Relaxed point defects in GeMg2 (Fm-3m)

Each is one defect in a periodic cell, named by the atoms that it adds and removes. Nearby atoms may have rearranged, and its site needn't be the most stable one. Unless it was free, the lattice is the bulk crystal's, which may come from another functional.

One Ge vacancy (Ge15Mg32, charge +2), relaxed in r2SCAN:
47
Lattice="-6.367 6.367 -6.367 6.367 6.367 -6.367 -6.367 -6.367 -6.367" pbc="T T T"
Mg -4.777 4.787 -14.323
Mg -1.585 4.78 -14.316
Mg -4.777 7.949 -14.321
Mg -1.585 7.954 -14.316
Ge -9.56 3.169 -12.736
Ge -3.167 3.168 -12.734
Mg -1.585 4.779 -11.154
Mg -1.585 7.956 -11.153
Mg -7.966 1.595 -11.141
Mg -4.761 1.593 -11.142
Mg -1.631 1.637 -11.099
Mg -4.777 4.787 -11.145
Mg -4.777 7.948 -11.147
Mg -1.631 11.098 -11.099
Ge -9.559 0 -9.566
Ge -3.167 0.001 -9.568
Ge -0.001 3.168 -9.568
Ge 0.003 9.569 -9.569
Ge -6.361 3.202 -9.534
Ge -3.194 6.366 -9.535
Mg -1.585 -1.58 -7.955
Mg -1.585 1.581 -7.957
Mg -8.001 4.73 -8.006
Mg -4.732 4.733 -8.003
Mg -1.601 4.775 -7.96
Mg 1.604 4.774 -7.962
Mg -1.6 7.961 -7.961
Mg 1.605 7.961 -7.961
Mg -4.777 -1.588 -7.949
Mg -4.777 1.589 -7.949
Ge -6.365 0 -6.368
Ge 0.002 0.001 -6.367
Ge -3.194 3.2 -6.369
Ge 3.198 3.199 -6.367
Ge 0.002 6.367 -6.367
Mg -4.777 -1.586 -4.787
Mg -1.585 -1.581 -4.781
Mg -4.777 1.588 -4.787
Mg -1.585 1.581 -4.779
Mg -1.6 4.774 -4.775
Mg 1.605 4.775 -4.775
Mg -4.729 -4.729 -4.73
Mg -4.729 4.731 -4.731
Ge -3.169 0.001 -3.169
Ge 0.002 3.167 -3.167
Mg -1.632 1.637 -1.638
Mg 1.636 1.637 -1.637

One interstitial Ge atom (Ge17Mg32, charge -2), loosely relaxed in r2SCAN:
49
Lattice="-6.367 6.367 -6.367 6.367 6.367 -6.367 -6.367 -6.367 -6.367" pbc="T T T"
Mg -7.769 4.952 -17.547
Ge -6.392 3.141 -15.855
Ge -3.176 6.394 -15.87
Mg -4.862 1.59 -14.292
Mg -8 4.723 -14.304
Mg -4.829 4.83 -14.256
Mg -1.601 4.857 -14.302
Ge -0.811 0.894 -12.731
Ge -9.616 3.11 -12.735
Ge -3.293 3.301 -12.735
Ge -6.367 6.366 -12.736
Ge -3.111 9.618 -12.739
Mg 1.402 1.423 -11.179
Mg -8.017 1.564 -11.17
Mg -4.867 1.59 -11.181
Mg -7.999 4.724 -11.166
Mg -4.827 4.831 -11.218
Mg -1.6 4.859 -11.17
Mg -1.574 8.025 -11.163
Mg -1.912 1.916 -10.795
Mg 1.888 10.827 -10.834
Ge -6.393 3.139 -9.617
Ge -3.174 6.397 -9.604
Ge -3.192 -0.041 -9.497
Ge 0.028 3.225 -9.482
Mg -4.476 4.461 -8.277
Mg -4.791 -1.664 -7.94
Mg -4.765 1.504 -7.94
Mg -1.536 1.53 -7.881
Mg 1.636 1.636 -7.94
Mg -7.943 1.657 -7.944
Mg -1.506 4.774 -7.929
Mg 1.648 4.797 -7.933
Mg -7.769 4.949 -7.924
Mg -1.65 7.932 -7.935
Ge -6.366 -0.002 -6.369
Ge -3.079 3.065 -6.371
Ge -5.584 5.525 -6.373
Ge 0 6.367 -6.369
Mg -1.534 1.533 -4.856
Mg -4.79 -1.665 -4.797
Mg -4.765 1.505 -4.8
Mg 1.637 1.637 -4.801
Mg -1.506 4.774 -4.811
Mg 1.651 4.797 -4.807
Ge 0.029 3.224 -3.257
Ge -3.19 -0.038 -3.24
Mg -1.904 1.914 -1.936
Mg 1.403 1.421 -1.558

One interstitial Ge atom (Ge17Mg32, charge -1, atomic moments summing to 0.4 μB), loosely relaxed in r2SCAN:
49
Lattice="-6.367 6.367 -6.367 6.367 6.367 -6.367 -6.367 -6.367 -6.367" pbc="T T T"
Mg -7.817 4.908 -17.504
Mg -4.503 4.474 -17.197
Ge -3.176 6.388 -15.878
Ge -6.391 3.129 -15.843
Mg -4.861 1.583 -14.292
Mg -7.993 4.729 -14.304
Mg -4.831 4.815 -14.257
Mg -1.592 4.849 -14.312
Ge -0.63 1.009 -12.727
Ge -9.607 3.123 -12.735
Ge -3.286 3.269 -12.735
Ge -6.367 6.366 -12.736
Ge -3.125 9.607 -12.738
Mg -8.002 1.566 -11.171
Mg -4.861 1.582 -11.18
Mg -7.992 4.729 -11.167
Mg -4.83 4.816 -11.218
Mg -1.592 4.851 -11.16
Mg -1.577 8.02 -11.156
Mg 1.454 1.466 -11.131
Mg -1.884 1.901 -10.803
Ge -6.39 3.127 -9.629
Ge -3.175 6.391 -9.597
Ge -3.193 -0.032 -9.509
Ge 0.025 3.237 -9.472
Mg -4.495 4.471 -8.284
Mg -7.944 1.65 -7.951
Mg -7.821 4.899 -7.973
Mg -4.79 -1.658 -7.948
Mg -4.773 1.513 -7.947
Mg -1.537 1.546 -7.883
Mg 1.627 1.632 -7.938
Mg -1.508 4.781 -7.926
Mg 1.634 4.797 -7.932
Mg -1.636 7.934 -7.934
Ge -6.366 -0.002 -6.369
Ge -3.086 3.094 -6.37
Ge -5.751 5.413 -6.379
Ge -0.001 6.366 -6.369
Mg -1.536 1.548 -4.853
Mg -4.789 -1.655 -4.788
Mg -4.773 1.515 -4.792
Mg 1.628 1.633 -4.801
Mg -1.51 4.78 -4.813
Mg 1.634 4.795 -4.807
Ge 0.025 3.236 -3.266
Ge -3.19 -0.027 -3.228
Mg -1.877 1.899 -1.927
Mg 1.449 1.458 -1.603

One interstitial Mg atom (Ge36Mg73, charge +2), relaxed in r2SCAN:
109
Lattice="0 -6.367 12.734 12.734 0 6.367 -6.367 12.734 0" pbc="T T T"
Mg 1.592 1.592 1.6
Mg -1.597 4.765 1.594
Mg -1.579 7.949 1.61
Mg -4.785 11.155 1.608
Ge 3.184 -0.009 3.182
Ge -0.002 3.185 3.189
Ge -3.184 6.367 3.185
Ge -0.011 9.551 3.177
Mg 1.605 -1.61 4.768
Mg -1.581 1.579 4.759
Mg 1.602 1.595 4.769
Mg 4.779 1.583 4.78
Mg 7.958 1.587 4.779
Mg -1.574 4.792 4.758
Mg 1.601 4.772 4.772
Mg 4.772 4.768 4.776
Mg 4.759 7.944 4.786
Mg -4.77 7.969 4.774
Mg -1.599 7.969 4.772
Mg 1.602 7.977 4.76
Mg -1.588 11.145 4.784
Mg 1.582 11.143 4.776
Ge 0.031 -0.028 6.339
Ge 0.029 6.398 6.337
Ge 6.366 0.001 6.368
Ge 12.704 0.03 6.395
Ge -3.18 3.187 6.439
Ge 3.183 3.181 6.371
Ge 9.549 3.188 6.356
Ge 6.338 6.336 6.398
Ge -3.183 9.546 6.379
Ge 3.184 9.554 6.361
Mg -1.493 1.503 7.866
Mg 1.61 1.581 7.945
Mg 1.608 4.791 7.949
Mg -1.498 4.868 7.863
Mg -4.788 7.972 7.948
Mg -1.577 7.98 7.95
Mg 1.604 -1.592 7.966
Mg 4.775 -1.585 7.955
Mg 7.955 -1.581 7.954
Mg 4.784 1.592 7.959
Mg 7.955 1.59 7.951
Mg 11.128 1.61 7.967
Mg 4.765 4.759 7.974
Mg 7.966 4.766 7.962
Mg 7.942 7.943 7.976
Mg 1.595 7.968 7.958
Mg 4.766 7.963 7.962
Mg 4.765 11.14 7.964
Ge 3.179 0.009 9.549
Ge -0.006 9.549 9.546
Ge 6.37 9.55 9.544
Ge -0.001 -3.183 9.551
Ge 9.549 0.008 9.553
Mg -3.18 3.185 9.551
Ge -0.072 3.185 9.553
Ge 6.378 3.184 9.555
Ge -3.183 6.289 9.552
Ge 3.174 6.365 9.552
Mg 1.6 -1.598 11.139
Mg 4.761 -1.598 11.128
Mg 7.959 -1.598 11.131
Mg 11.143 -1.592 11.134
Mg 4.771 1.596 11.13
Mg 7.951 1.583 11.124
Mg 4.771 4.773 11.134
Mg 7.946 4.785 11.125
Mg 1.595 7.972 11.142
Mg 4.762 7.968 11.13
Mg 1.58 -4.759 11.159
Mg -1.578 -1.606 11.155
Mg -1.5 1.497 11.235
Mg 1.61 1.582 11.155
Mg 1.606 4.79 11.157
Mg -4.873 4.863 11.236
Mg -1.497 4.87 11.241
Mg -1.58 7.972 11.154
Ge 3.184 -3.192 12.733
Ge 9.552 -3.174 12.736
Ge 6.338 -0.029 12.702
Ge -3.184 3.179 12.662
Ge 3.182 3.184 12.735
Ge 6.337 6.394 12.707
Ge 0.03 -0.029 12.764
Ge 0.03 6.398 12.766
Mg 7.866 1.498 14.229
Mg 7.868 4.868 14.234
Mg 4.776 -4.767 14.338
Mg 7.973 -4.766 14.341
Mg 1.606 -1.6 14.339
Mg 4.772 -1.602 14.327
Mg 7.948 -1.603 14.314
Mg 11.155 -1.608 14.309
Mg 1.596 1.594 14.335
Mg 4.761 1.578 14.312
Mg -1.584 4.785 14.344
Mg 1.595 4.773 14.339
Mg 4.757 4.784 14.314
Mg 4.768 7.965 14.33
Ge 6.373 -3.178 15.923
Ge 3.193 0.004 15.918
Ge 9.552 0.076 15.916
Ge 6.44 3.18 15.917
Ge 3.187 6.358 15.919
Mg 11.13 -4.775 17.503
Mg 7.944 -1.611 17.519
Mg 4.757 4.787 17.522
Mg 7.867 1.499 17.605

One interstitial Ge atom (Ge37Mg72, charge +2), relaxed in r2SCAN:
109
Lattice="0 -6.367 12.734 12.734 0 6.367 -6.367 12.734 0" pbc="T T T"
Mg 1.592 1.59 1.599
Mg -1.597 4.76 1.595
Mg -1.57 7.939 1.613
Mg -4.791 11.16 1.609
Ge 3.188 -0.009 3.184
Ge -0.001 3.179 3.187
Ge -3.184 6.368 3.184
Ge -0.008 9.552 3.179
Mg 1.602 -1.604 4.77
Mg -1.575 1.574 4.758
Mg 1.604 1.595 4.769
Mg 4.78 1.586 4.78
Mg 7.958 1.589 4.778
Mg -1.567 4.798 4.756
Mg 1.602 4.771 4.771
Mg 4.774 4.773 4.776
Mg 4.756 7.94 4.792
Mg -4.77 7.974 4.773
Mg -1.599 7.97 4.773
Mg 1.596 7.971 4.762
Mg -1.589 11.145 4.783
Mg 1.582 11.142 4.775
Ge 0.023 -0.017 6.347
Ge 0.022 6.387 6.344
Ge 6.365 0.001 6.368
Ge 12.712 0.016 6.385
Ge -3.186 3.199 6.378
Ge 3.19 3.186 6.371
Ge 9.55 3.186 6.357
Ge 6.347 6.349 6.389
Ge -3.183 9.548 6.377
Ge 3.178 9.551 6.362
Mg -1.521 1.533 7.895
Mg 1.613 1.575 7.94
Mg -1.525 4.842 7.89
Mg 1.612 4.796 7.941
Mg -4.795 7.973 7.939
Mg -1.57 7.979 7.942
Mg 1.604 -1.592 7.966
Mg 4.775 -1.587 7.958
Mg 7.953 -1.584 7.953
Mg 4.784 1.594 7.96
Mg 7.956 1.59 7.952
Mg 11.132 1.605 7.963
Mg 4.771 4.766 7.971
Mg 7.966 4.766 7.961
Mg 7.934 7.937 7.976
Mg 1.594 7.964 7.958
Mg 4.766 7.964 7.963
Mg 4.764 11.141 7.964
Ge 3.179 0.006 9.55
Ge -3.173 3.191 9.55
Ge -0.003 9.545 9.549
Ge 6.369 9.556 9.545
Ge 0 -3.184 9.551
Ge 9.544 0.009 9.551
Ge -0.009 3.186 9.562
Ge 6.375 3.184 9.554
Ge -3.183 6.345 9.555
Ge 3.177 6.366 9.553
Mg 1.602 -1.601 11.139
Mg 4.765 -1.596 11.132
Mg 7.958 -1.599 11.131
Mg 11.142 -1.589 11.134
Mg 4.772 1.595 11.129
Mg 7.943 1.577 11.122
Mg 4.772 4.774 11.133
Mg 7.937 4.795 11.122
Mg 1.598 7.972 11.141
Mg 4.766 7.968 11.133
Mg 1.571 -4.759 11.168
Mg -1.573 -1.608 11.162
Mg -1.526 1.524 11.21
Mg 1.612 1.572 11.163
Mg -4.848 4.831 11.205
Mg -1.519 4.841 11.218
Mg 1.61 4.799 11.163
Mg -1.571 7.973 11.165
Ge 3.185 -3.193 12.735
Ge 9.55 -3.173 12.734
Ge 6.345 -0.019 12.709
Ge -3.178 3.17 12.722
Ge 3.181 3.184 12.734
Ge 6.343 6.389 12.713
Ge 0.023 -0.024 12.757
Ge 0.024 6.391 12.761
Mg 4.776 -4.765 14.339
Mg 7.969 -4.767 14.337
Mg 1.602 -1.6 14.336
Mg 4.77 -1.602 14.328
Mg 7.939 -1.604 14.304
Mg 11.164 -1.609 14.3
Mg 7.89 1.531 14.258
Mg 1.594 1.593 14.336
Mg 4.756 1.57 14.305
Mg -1.576 4.792 14.348
Mg 1.594 4.774 14.34
Mg 4.753 4.794 14.306
Mg 7.89 4.839 14.26
Mg 4.765 7.967 14.33
Ge 6.37 -3.174 15.921
Ge 3.19 0.003 15.916
Ge 9.553 0.02 15.912
Ge 6.372 3.181 15.907
Ge 3.186 6.363 15.918
Mg 11.129 -4.775 17.502
Mg 7.939 -1.61 17.527
Mg 4.752 4.794 17.526
Mg 7.896 1.53 17.572

One Mg vacancy (Ge36Mg71, charge -2), relaxed in r2SCAN:
107
Lattice="0 -6.367 12.734 12.734 0 6.367 -6.367 12.734 0" pbc="T T T"
Mg -1.59 4.773 1.629
Mg -1.592 7.956 1.585
Mg -4.775 11.363 1.596
Ge -0.062 3.25 3.25
Ge -3.207 6.397 3.193
Ge 0.018 9.514 3.182
Ge 3.252 -0.069 3.253
Mg 1.598 1.593 4.559
Mg 1.627 -1.589 4.779
Mg -1.582 1.626 4.774
Mg 4.779 1.551 4.769
Mg 7.964 1.601 4.775
Mg -1.608 4.799 4.801
Mg 1.559 4.765 4.771
Mg 4.773 4.766 4.761
Mg 1.6 7.935 4.771
Mg 4.768 7.931 4.765
Mg -4.787 7.978 4.792
Mg -1.596 7.956 4.788
Mg -1.567 11.118 4.801
Mg 1.59 11.127 4.772
Ge 0.009 0.006 6.349
Ge 3.186 3.18 6.339
Ge 6.401 0.001 6.388
Ge 9.574 3.181 6.373
Ge -0.003 6.38 6.394
Ge 6.374 6.374 6.371
Ge -3.185 9.53 6.403
Ge 3.175 9.523 6.359
Mg 1.601 1.594 7.895
Mg 4.792 1.606 7.943
Mg 4.774 4.774 7.941
Mg 4.783 11.145 7.926
Mg 1.585 -1.589 7.964
Mg 4.784 -1.592 7.959
Mg 7.984 -1.587 7.966
Mg -1.586 1.587 7.953
Mg 8.026 1.59 7.962
Mg 11.369 1.596 7.959
Mg -1.602 4.778 7.979
Mg 1.598 4.771 7.951
Mg 7.974 4.793 7.953
Mg -4.778 7.951 8.025
Mg -1.594 7.953 7.986
Mg 1.587 7.962 7.954
Mg 4.783 7.97 7.964
Mg 7.954 8.019 7.97
Ge 3.19 0.025 9.521
Ge 9.585 0.011 9.549
Ge 0.001 3.174 9.542
Ge 6.381 3.192 9.542
Ge 0.02 9.554 9.543
Ge 0.001 -3.191 9.573
Ge -3.197 6.367 9.584
Ge 3.185 6.366 9.553
Ge 6.368 9.579 9.552
Mg 1.626 -1.597 11.139
Mg 4.8 -1.568 11.123
Mg 7.978 -1.586 11.137
Mg 11.153 -1.575 11.141
Mg 1.586 1.582 11.127
Mg 4.781 1.597 11.129
Mg 7.979 1.597 11.141
Mg 1.572 4.772 11.141
Mg 4.775 4.778 11.141
Mg 7.952 4.784 11.148
Mg -1.599 7.988 11.15
Mg 4.773 7.973 11.142
Mg -1.582 -1.6 11.152
Mg -1.594 1.588 11.152
Mg -4.813 4.772 11.152
Mg -1.606 4.779 11.153
Mg 1.581 7.955 11.15
Mg 1.588 -4.774 11.364
Ge 9.54 -3.189 12.742
Ge 3.247 -3.119 12.667
Ge 0.005 -0.024 12.735
Ge 6.39 0.019 12.725
Ge -3.19 3.202 12.744
Ge 3.175 3.17 12.726
Ge -0.03 6.365 12.737
Ge 6.358 6.372 12.746
Ge 9.538 3.192 12.751
Mg 4.556 -4.777 14.327
Mg 7.892 -4.789 14.322
Mg 1.594 -1.808 14.325
Mg 4.775 -1.604 14.287
Mg 7.954 -1.594 14.332
Mg 11.15 -1.595 14.326
Mg 1.593 1.521 14.323
Mg 4.773 1.575 14.322
Mg 7.955 1.594 14.322
Mg 1.574 4.761 14.315
Mg 4.761 4.764 14.318
Mg 7.955 4.778 14.343
Mg 4.76 7.965 14.339
Mg -1.6 4.767 14.363
Ge 6.348 -3.193 15.911
Ge 3.18 -0.036 15.903
Ge 9.55 -0.001 15.917
Ge 6.355 3.159 15.903
Ge 3.153 6.359 15.893
Mg 11.139 -4.815 17.511
Mg 7.959 -1.604 17.509
Mg 7.966 1.599 17.516
Mg 4.754 4.75 17.488
Ge 6.298 6.298 19.032
